Relaxed crystal structures

Sc4Te5 (I4/m), relaxed in r2SCAN+rVV10:
{"group": "I4/m", "cell": {"a": 9.166, "c": 5.844}, "sites": [["Sc", "8h", 0.2016, 0.4027, 0], ["Te", "2b", 0, 0, 0.5], ["Te", "8h", 0.2941, 0.097, 0]]}

Sc4SbTe3 (R-3m), relaxed in r2SCAN+rVV10:
{"group": "R-3m", "cell": {"a": 4.147, "c": 40.606}, "sites": [["Sb", "3a", 0, 0, 0], ["Sc", "6c", 0, 0, 0.3728], ["Sc", "6c", 0, 0, 0.1261], ["Te", "6c", 0, 0, 0.25], ["Te", "3b", 0, 0, 0.5]]}
